Relaxed structures from a DFT study of gaseous ZnCl(dmae); name: chloro(2-dimethylaminoethoxo)zinc

They can include metastable forms and fragments. An ion may have rearranged or come apart. Learned potentials proposed many of the starting structures.

The neutral form of ZnCl(dmae) (4 C, 1 Cl, 10 H, 1 N, 1 O and 1 Zn atoms, singlet), relaxed in ωB97X-D3(BJ):
18
pbc="F F F"
Zn -1.008 0.426 1.698
Cl -2.289 2.105 1.972
O -0.09 -1.088 2.179
C 0.76 -1.531 1.162
C 0.229 -1.157 -0.232
N -0.173 0.265 -0.264
C -1.114 0.564 -1.348
C 0.986 1.166 -0.322
H 0.859 -2.633 1.192
H 1.786 -1.126 1.288
H -0.676 -1.751 -0.433
H 0.968 -1.376 -1.026
H -1.45 1.607 -1.26
H -1.993 -0.09 -1.266
H -0.648 0.414 -2.339
H 1.668 0.958 0.515
H 1.542 1.04 -1.27
H 0.643 2.208 -0.244

The cation of ZnCl(dmae) (4 C, 1 Cl, 10 H, 1 N, 1 O and 1 Zn atoms, charge +1, doublet), relaxed in ωB97X-D3(BJ):
18
pbc="F F F"
Zn -2.262 -0.529 2.625
Cl -3.747 -0.897 4.007
O -0.988 -0.299 1.379
C -0.176 0.818 1.219
C 1.084 0.424 0.395
N 0.689 -0.091 -0.89
C 0.475 -1.51 -1.033
C 0.283 0.803 -1.949
H 0.219 1.226 2.168
H -0.698 1.641 0.694
H 1.637 -0.356 0.934
H 1.715 1.313 0.247
H 0.167 -1.755 -2.056
H -0.308 -1.787 -0.301
H 1.397 -2.047 -0.761
H 0.538 1.839 -1.696
H 0.782 0.503 -2.884
H -0.807 0.705 -2.099

The anion of ZnCl(dmae) (4 C, 1 Cl, 10 H, 1 N, 1 O and 1 Zn atoms, charge -1, doublet), relaxed in ωB97X-D3(BJ):
18
pbc="F F F"
Zn -0.789 0.866 1.916
Cl 0.6 -0.414 3.319
O -2.173 -0.179 1.017
C -1.746 -0.946 -0.043
C -0.213 -0.99 -0.172
N 0.367 0.35 -0.023
C 1.815 0.303 0.12
C -0.039 1.255 -1.088
H -2.077 -2.01 0.042
H -2.172 -0.591 -1.016
H 0.092 -1.446 -1.142
H 0.199 -1.6 0.648
H 2.306 -0.095 -0.794
H 2.07 -0.325 0.985
H 2.197 1.318 0.314
H 0.399 2.249 -0.908
H 0.293 0.891 -2.085
H -1.132 1.363 -1.089
